Relaxed surfaces of LaPtCu4 (F-43m)

Miller indices refer to the conventional cell with roughly a = 7.2 Å. A slab's termination, or an adsorbate's site, needn't be the most stable one. Unless it was free, the lattice is the bulk crystal's, which may come from another functional.

A (110) slab (20 Cu, 5 La and 5 Pt atoms), relaxed in r2SCAN with the first 12 atoms held:
30
Lattice="5.0637 0 0 0 7.1612 0 0 0 27.0501" pbc="T T F"
La 0 0 11.635
Pt 2.532 1.79 11.635
Cu 1.249 4.464 11.635
Cu 3.815 4.464 11.635
Cu 0 2.697 12.884
Cu 2.532 6.278 12.917
Cu 1.283 0.883 14.166
Cu 3.781 0.883 14.166
La 2.532 3.581 14.166
Pt 0 5.371 14.166
Cu 0 2.697 15.449
Cu 2.532 6.278 15.416
Cu 0.424 6.839 7.626
Cu 2.866 6.534 7.944
La 2.471 3.667 8.849
Cu 1.486 1.019 9.244
Cu 4.007 1.006 9.156
Pt 4.846 5.223 9.345
Cu 0.034 2.773 10.372
Cu 2.557 6.286 10.399
La 0.001 0.094 16.653
Cu 1.267 4.449 16.733
Cu 3.798 4.45 16.732
Pt 2.535 2.011 17.075
Cu 2.532 6.311 17.944
Cu 0.001 2.777 18.082
Pt 0.002 5.492 18.895
Cu 1.233 0.809 19.168
Cu 3.832 0.807 19.169
La 2.534 3.8 19.426

A (110) slab (20 Cu, 5 La and 5 Pt atoms), relaxed in r2SCAN:
30
Lattice="5.0637 0 0 0 7.1612 0 0 0 28.2657" pbc="T T F"
Cu 0 2.738 8.053
La 0 0 8.864
Cu 1.307 4.416 9.147
Cu 3.756 4.416 9.147
Pt 2.532 1.901 9.269
Cu 2.532 6.3 10.275
Cu 0 2.672 10.412
Pt 0 5.523 11.361
Cu 1.27 0.836 11.53
Cu 3.794 0.836 11.53
La 2.532 3.603 11.657
Cu 2.532 6.284 12.844
Cu 0 2.636 12.906
Pt 2.532 1.744 14.133
Cu 1.243 4.431 14.133
Cu 3.821 4.431 14.133
La 0 7.114 14.133
Cu 0 2.636 15.36
Cu 2.532 6.284 15.422
La 2.532 3.603 16.609
Cu 1.27 0.836 16.735
Cu 3.794 0.836 16.735
Pt 0 5.523 16.905
Cu 0 2.672 17.854
Cu 2.532 6.3 17.991
Pt 2.532 1.901 18.997
Cu 1.307 4.416 19.118
Cu 3.756 4.416 19.118
La 0 0 19.402
Cu 0 2.738 20.213

A (111) slab (16 Cu, 4 La and 4 Pt atoms), relaxed in r2SCAN with the first 8 atoms held:
24
Lattice="5.0637 0 0 -2.5319 4.3853 0 0 0 30.6207" pbc="T T F"
Pt 0 0 13.498
Cu 2.532 1.462 13.994
La 0 2.924 14.532
Cu 1.249 0.721 16.089
Cu 3.815 0.721 16.089
Cu 2.532 2.943 16.089
Pt 0 2.924 17.633
Cu 0 0 18.129
Cu 0 1.454 7.908
Cu -1.273 3.658 7.908
Cu 1.273 3.658 7.908
Pt 2.532 1.462 9.14
Cu 0 2.924 9.898
La 0 0 10.391
Cu 2.532 0.023 11.962
Cu 1.286 2.181 11.962
Cu 3.778 2.181 11.962
La 2.532 1.462 18.668
Cu 0 1.459 20.24
Cu -1.268 3.656 20.24
Cu 1.268 3.656 20.24
Pt 2.532 1.462 21.69
Cu 0 2.924 22.173
La 0 0 22.873

A (331) slab (28 Cu, 7 La and 7 Pt atoms), relaxed in r2SCAN with the first 18 atoms held:
42
Lattice="5.0637 0 0 2.5319 11.0361 0 0 0 27.9289" pbc="T T F"
Cu 1.283 1.441 11.916
Cu 3.781 1.441 11.916
Cu 2.532 6.978 11.895
Pt 2.532 9.874 12.53
Cu 5.064 3.5 12.749
La 5.064 8.132 12.94
Cu 2.532 0.008 13.537
Cu 3.815 5.506 13.559
Cu 6.313 5.506 13.559
Pt 2.532 2.904 14.173
Cu 2.532 7.566 14.392
La 5.064 1.162 14.583
Cu 5.064 4.074 15.18
Cu 3.781 9.572 15.202
Cu 6.346 9.572 15.202
Pt 5.064 6.97 15.815
Cu 2.532 0.596 16.034
La 2.532 5.228 16.226
Cu 1.269 4.335 8.734
Cu 3.799 4.336 8.735
Cu 5.067 6.554 8.824
Cu 2.534 6.426 9.315
La 5.064 0.006 9.524
Pt 2.531 1.915 9.578
Cu 5.064 2.837 10.22
Cu 3.823 8.333 10.209
Cu 6.309 8.334 10.21
Cu 5.064 10.46 11.041
Pt 5.063 5.766 11.139
La 2.532 4.126 11.332
Cu 1.277 2.601 16.835
Cu 3.8 2.602 16.833
Cu 2.521 8.174 16.873
Pt 5.068 0.121 17.379
Cu 5.078 4.581 17.618
La 5.07 9.342 18.01
Cu 2.544 1.226 18.382
Cu 3.779 6.611 18.406
Cu 6.365 6.546 18.492
Pt 2.555 3.975 18.915
La 5.08 2.196 19.559
Cu 4.926 5.094 19.88

A (311) slab (20 Cu, 5 La and 5 Pt atoms), relaxed in r2SCAN with the first 11 atoms held:
30
Lattice="5.0637 0 0 -2.5319 8.3972 0 0 0 25.6298" pbc="T T F"
Cu 0 6.86 11.044
Cu 1.283 2.667 11.073
Cu 3.781 2.667 11.073
Pt 2.532 5.344 11.332
Cu 2.532 0.784 12.138
La 0 4.58 12.952
Cu 2.532 3.043 13.204
Cu -1.283 7.247 13.232
Cu 1.283 7.247 13.232
Pt 0 1.527 13.491
Cu 2.532 5.364 14.298
Cu 0 0.06 8.046
La 2.532 3.757 8.521
Cu -1.242 6.545 8.927
Cu 1.242 6.545 8.927
Cu 0 2.259 8.997
Pt 2.532 0.818 9.268
Cu 0 4.603 9.913
La 2.532 8.379 10.833
La 2.532 0.716 15.039
Cu 1.256 3.468 15.371
Cu 3.808 3.468 15.371
Cu 2.532 7.502 15.396
Pt 0 5.957 16.012
Cu 0 1.486 16.534
Pt 2.532 2.265 17.401
Cu -1.219 8.038 17.427
Cu 1.219 8.038 17.427
Cu 0 3.625 17.464
La 2.532 5.228 17.54

A (211) slab (32 Cu, 8 La and 8 Pt atoms), relaxed in r2SCAN with the first 18 atoms held:
48
Lattice="5.0637 0 0 0 12.4035 0 0 0 26.6323" pbc="T T F"
Cu 1.249 10.846 11.504
Cu 3.815 10.846 11.504
Pt 0 1.034 12.225
Cu 2.532 2.577 12.205
La 0 4.135 12.225
Cu 0 8.806 12.225
Cu 1.283 6.712 12.965
Cu 3.781 6.712 12.965
La 2.532 0 13.686
Cu 2.532 4.672 13.686
Pt 2.532 9.303 13.686
Cu 0 10.846 13.667
Cu 1.249 2.577 14.427
Cu 3.815 2.577 14.427
Cu 0 0.537 15.148
Pt 0 5.168 15.148
Cu 2.532 6.712 15.129
La 0 8.269 15.148
La 2.532 4.185 7.657
Cu 0 2.542 7.957
Cu 2.532 8.774 8.058
Pt 2.532 1.344 8.183
Cu 1.235 6.765 8.602
Cu 3.829 6.765 8.602
La 0 12.174 8.971
Cu 0 4.678 9.237
Pt 0 9.176 9.392
Cu 2.532 10.755 9.379
Cu 1.257 2.56 10.091
Cu 3.807 2.56 10.091
Pt 2.532 5.026 10.52
Cu 2.532 0.49 10.73
Cu 0 6.638 10.771
La 2.532 8.206 10.807
Cu 1.279 10.905 15.885
Cu 3.785 10.905 15.885
Cu 0 2.474 16.557
La 2.532 4.179 16.589
Cu 2.532 8.743 16.741
Pt 2.532 0.852 16.866
Cu 1.225 6.804 17.434
Cu 3.838 6.804 17.434
Pt 0 9.419 17.725
Cu 0 4.668 18.009
Cu 2.532 10.72 17.975
La 0 12.264 18.313
Cu 1.293 2.564 18.606
Cu 3.771 2.564 18.606
